Relaxed point defects in Zr3CoAl5 (P-3m1)

Each is one defect in a periodic cell, named by the atoms that it adds and removes. Nearby atoms may have rearranged, and its site needn't be the most stable one. Unless it was free, the lattice is the bulk crystal's, which may come from another functional.

One Zr vacancy (Al60Co12Zr35, net moment 0.3 μB), relaxed in r2SCAN:
107
Lattice="0 -9.1338 0 -7.9101 13.7007 0 0 18.2676 -25.3859" pbc="T T T"
Al 0 18.169 -25.382
Al -5.188 18.317 -25.382
Al -2.722 22.884 -25.382
Zr -2.637 16.745 -24.869
Zr -5.273 21.312 -24.869
Al -1.336 14.51 -23.156
Al -5.223 16.736 -23.156
Al -1.352 18.989 -23.156
Al -6.574 19.077 -23.156
Al -2.688 21.303 -23.156
Al -6.559 23.556 -23.156
Al 0 7.574 -23.148
Al -3.988 14.481 -23.148
Al -3.923 19.048 -23.148
Zr 0 12.178 -21.779
Zr -2.637 16.745 -21.639
Zr -5.273 21.312 -21.639
Co 0 6.077 -21.122
Co -2.626 10.662 -21.122
Co -5.284 15.229 -21.122
Zr 0 9.155 -20.631
Zr -2.618 13.69 -20.631
Zr -5.292 18.257 -20.631
Al -1.314 11.42 -19.059
Al 0 13.696 -19.059
Al -6.596 25.12 -19.059
Al -1.317 6.851 -19.041
Al -5.273 13.702 -19.041
Al -3.955 15.983 -19.041
Al -2.638 18.269 -19.041
Al -3.955 20.55 -19.041
Al -6.593 20.551 -19.041
Zr 0 9.138 -17.474
Zr -2.633 13.699 -17.474
Zr -5.277 18.266 -17.474
Co 0 12.178 -16.969
Co -2.637 16.745 -16.96
Co -5.273 21.312 -16.96
Zr 0 6.09 -16.431
Zr -2.637 10.656 -16.431
Zr -5.273 15.223 -16.431
Al -1.337 8.362 -14.912
Al 0 10.678 -14.913
Al -3.974 12.929 -14.912
Al -1.299 12.929 -14.913
Al -2.637 15.245 -14.912
Al -6.611 17.496 -14.913
Al -3.936 17.496 -14.912
Al -5.273 19.811 -14.912
Al -6.573 22.063 -14.912
Zr 0 6.09 -13.205
Zr -2.637 10.656 -13.205
Zr -5.273 15.223 -13.205
Al 0 9.134 -12.694
Al -2.637 13.701 -12.694
Al -5.273 18.268 -12.694
Zr 0 3.045 -12.182
Zr -2.637 7.612 -12.181
Zr -5.273 12.178 -12.181
Al 0 -1.545 -10.475
Al -1.337 0.772 -10.474
Al -2.637 3.023 -10.474
Al -3.975 5.339 -10.475
Al -1.3 5.339 -10.474
Al -5.273 7.59 -10.474
Al -6.61 9.906 -10.474
Al -3.936 9.906 -10.475
Al -6.573 14.473 -10.474
Zr 0 3.045 -8.961
Zr -2.637 7.612 -8.956
Zr -5.273 12.178 -8.956
Co 0 -3.045 -8.422
Co -2.637 1.522 -8.422
Co -5.273 6.089 -8.422
Zr 0 -0.005 -7.917
Zr -2.641 4.57 -7.917
Zr -5.269 9.136 -7.917
Al 0 -4.567 -6.343
Al -1.32 -2.283 -6.332
Al -2.636 -0.001 -6.332
Al -3.956 2.284 -6.332
Al -1.319 2.283 -6.343
Al -5.274 4.566 -6.332
Al -6.592 6.85 -6.343
Al -3.954 6.851 -6.332
Al -6.591 11.417 -6.332
Zr 0 -0.013 -4.774
Zr -2.648 4.573 -4.774
Zr -5.262 9.14 -4.774
Co 0 3.045 -4.281
Co -2.637 7.612 -4.249
Co -5.273 12.178 -4.249
Zr 0 -3.072 -3.704
Zr -2.613 1.536 -3.704
Zr -5.298 6.103 -3.704
Al 0 1.525 -2.254
Al -1.316 3.804 -2.254
Al -6.594 8.371 -2.254
Al -1.332 -0.788 -2.214
Al -3.985 3.808 -2.214
Al -2.654 6.114 -2.214
Al -3.925 8.375 -2.214
Al -5.256 10.681 -2.214
Al -6.579 12.912 -2.214
Zr 0 -3.208 -0.468
Zr -2.495 1.604 -0.468
Zr -5.415 6.171 -0.468

One Co vacancy (Al60Co11Zr36, net moment 1.7 μB), relaxed in r2SCAN:
107
Lattice="0 -9.1338 0 -7.9101 13.7007 0 0 18.2676 -25.3859" pbc="T T T"
Zr 0 12.178 -24.873
Zr -2.637 16.745 -24.872
Zr -5.273 21.312 -24.872
Al 0 7.592 -23.165
Al -1.339 9.906 -23.163
Al -2.638 12.155 -23.163
Al -3.972 14.472 -23.165
Al -1.299 14.474 -23.163
Al -5.272 16.722 -23.163
Al -6.611 19.041 -23.163
Al -3.938 19.039 -23.165
Al -6.571 23.606 -23.163
Zr 0 12.178 -21.661
Zr -2.637 16.745 -21.651
Zr -5.273 21.312 -21.651
Co 0 6.106 -21.12
Co -5.259 15.214 -21.12
Co -2.652 19.781 -21.12
Zr 0 9.142 -20.593
Zr -2.629 13.696 -20.593
Zr -5.281 18.263 -20.593
Al -1.326 11.413 -19.084
Al 0 13.709 -19.084
Al -6.584 25.114 -19.084
Al -2.634 9.136 -19.037
Al -3.952 11.418 -19.037
Al -3.958 15.985 -19.037
Al -1.318 15.981 -19.037
Al -6.592 20.548 -19.037
Al -5.276 22.837 -19.037
Zr 0 9.081 -17.464
Zr -2.682 13.727 -17.464
Zr -5.228 18.294 -17.464
Co -2.637 16.745 -16.959
Co -5.273 21.312 -16.959
Zr 0 6.136 -16.42
Zr -2.678 10.633 -16.42
Zr -5.233 15.199 -16.42
Al -1.337 8.361 -14.904
Al 0 10.673 -14.902
Al -3.975 12.93 -14.904
Al -1.304 12.931 -14.902
Al -2.638 15.245 -14.904
Al -6.606 17.498 -14.902
Al -3.935 17.496 -14.904
Al -5.272 19.812 -14.904
Al -6.573 22.061 -14.904
Zr 0 6.087 -13.217
Zr -2.635 10.657 -13.217
Zr -5.275 15.224 -13.217
Al 0 9.133 -12.694
Al -2.637 13.701 -12.694
Al -5.273 18.268 -12.694
Zr 0 3.045 -12.187
Zr -2.637 7.612 -12.18
Zr -5.273 12.178 -12.18
Al 0 -1.544 -10.473
Al -1.337 0.772 -10.478
Al -2.637 3.023 -10.478
Al -3.974 5.339 -10.473
Al -1.3 5.339 -10.478
Al -5.273 7.59 -10.478
Al -6.61 9.906 -10.478
Al -3.936 9.906 -10.473
Al -6.573 14.473 -10.478
Zr 0 3.045 -8.963
Zr -2.637 7.612 -8.967
Zr -5.273 12.178 -8.967
Co 0 -3.05 -8.427
Co -2.632 1.525 -8.427
Co -5.278 6.092 -8.427
Zr 0 0 -7.918
Zr -2.636 4.567 -7.918
Zr -5.274 9.134 -7.918
Al -1.319 2.283 -6.35
Al 0 4.568 -6.35
Al -3.956 6.85 -6.352
Al -1.318 6.85 -6.352
Al -2.637 9.134 -6.352
Al -6.592 11.417 -6.352
Al -3.955 11.417 -6.352
Al -5.273 13.701 -6.352
Al -6.591 15.984 -6.35
Zr 0 0 -4.773
Zr -2.637 4.567 -4.773
Zr -5.273 9.134 -4.773
Co 0 3.045 -4.269
Co -2.637 7.612 -4.268
Co -5.273 12.178 -4.268
Zr 0 -3.044 -3.732
Zr -2.637 1.522 -3.732
Zr -5.273 6.089 -3.732
Al -1.337 -0.773 -2.216
Al 0 1.544 -2.217
Al -3.975 3.795 -2.216
Al -1.299 3.795 -2.217
Al -2.638 6.111 -2.216
Al -6.611 8.362 -2.217
Al -3.936 8.362 -2.216
Al -5.273 10.678 -2.216
Al -6.573 12.928 -2.216
Zr 0 -3.044 -0.51
Zr -2.637 1.522 -0.51
Zr -5.273 6.089 -0.51
Al 0 -9.133 0.001
Al -2.636 -4.567 0.001
Al -5.274 9.134 0.001

One Al vacancy (Al59Co12Zr36, net moment 7.6 μB), relaxed in r2SCAN:
107
Lattice="0 -9.1338 0 -7.9101 13.7007 0 0 18.2676 -25.3859" pbc="T T T"
Zr 0 12.214 -24.876
Zr -2.667 16.728 -24.876
Zr -5.243 21.295 -24.876
Al 0 7.609 -23.231
Al -1.321 9.896 -23.231
Al -2.635 12.152 -23.168
Al -3.979 14.474 -23.168
Al -1.296 14.476 -23.168
Al -5.275 16.719 -23.168
Al -6.614 19.043 -23.168
Al -3.932 19.041 -23.168
Al -6.589 23.597 -23.231
Zr 0 12.161 -21.678
Zr -2.621 16.754 -21.678
Zr -5.289 21.321 -21.678
Co 0 6.099 -21.14
Co -2.628 10.651 -21.14
Co -5.282 24.352 -21.14
Zr 0 9.134 -20.63
Zr -2.637 13.701 -20.624
Zr -5.273 18.268 -20.624
Al -1.321 11.421 -19.056
Al 0 13.701 -19.059
Al -3.955 15.984 -19.059
Al -1.32 15.98 -19.056
Al -2.641 18.268 -19.056
Al -6.59 20.547 -19.056
Al -3.955 20.551 -19.059
Al -5.269 22.835 -19.056
Al -6.589 25.121 -19.056
Zr 0 9.134 -17.479
Zr -2.637 13.701 -17.476
Zr -5.273 18.268 -17.476
Co 0 12.175 -16.971
Co -2.634 16.747 -16.971
Co -5.276 21.314 -16.971
Zr 0 6.09 -16.433
Zr -2.636 10.656 -16.433
Zr -5.274 15.223 -16.433
Al -1.337 8.362 -14.914
Al 0 10.677 -14.914
Al -3.974 12.929 -14.915
Al -1.3 12.929 -14.915
Al -2.636 15.245 -14.915
Al -6.61 17.495 -14.915
Al -3.936 17.496 -14.915
Al -5.274 19.812 -14.915
Al -6.573 22.063 -14.914
Zr 0 6.089 -13.205
Zr -2.637 10.656 -13.205
Zr -5.273 15.223 -13.205
Al 0 9.134 -12.693
Al -2.637 13.701 -12.693
Al -5.273 18.268 -12.693
Zr 0 3.045 -12.181
Zr -2.637 7.612 -12.181
Zr -5.273 12.178 -12.181
Al 0 -1.544 -10.472
Al -1.337 0.772 -10.472
Al -2.636 3.023 -10.471
Al -3.974 5.339 -10.471
Al -1.3 5.339 -10.471
Al -5.274 7.59 -10.471
Al -6.61 9.906 -10.471
Al -3.936 9.906 -10.471
Al -6.573 14.473 -10.472
Zr 0 3.044 -8.953
Zr -2.636 7.612 -8.953
Zr -5.274 12.179 -8.953
Co 0 -3.041 -8.415
Co -2.634 1.521 -8.415
Co -5.276 6.088 -8.415
Zr 0 0 -7.907
Zr -2.637 4.567 -7.91
Zr -5.273 9.134 -7.91
Al 0 -4.567 -6.327
Al -1.321 -2.287 -6.329
Al -2.641 0 -6.329
Al -3.955 2.284 -6.327
Al -1.32 2.287 -6.329
Al -5.269 4.567 -6.329
Al -6.59 6.854 -6.329
Al -3.955 6.851 -6.327
Al -6.589 11.414 -6.329
Zr 0 0 -4.756
Zr -2.637 4.567 -4.762
Zr -5.273 9.134 -4.762
Co -2.628 -1.517 -4.246
Co 0 3.035 -4.246
Co -5.282 12.183 -4.246
Zr 0 -3.027 -3.708
Zr -2.621 1.514 -3.708
Zr -5.289 6.08 -3.708
Al -1.321 -0.763 -2.155
Al 0 1.525 -2.155
Al -3.979 3.794 -2.218
Al -1.296 3.791 -2.218
Al -2.635 6.116 -2.218
Al -6.614 8.358 -2.218
Al -3.932 8.361 -2.218
Al -5.275 10.683 -2.218
Al -6.589 12.938 -2.155
Zr 0 -3.08 -0.51
Zr -2.667 1.54 -0.51
Zr -5.243 6.107 -0.51
Al -2.637 4.567 0
Al -5.273 9.134 0
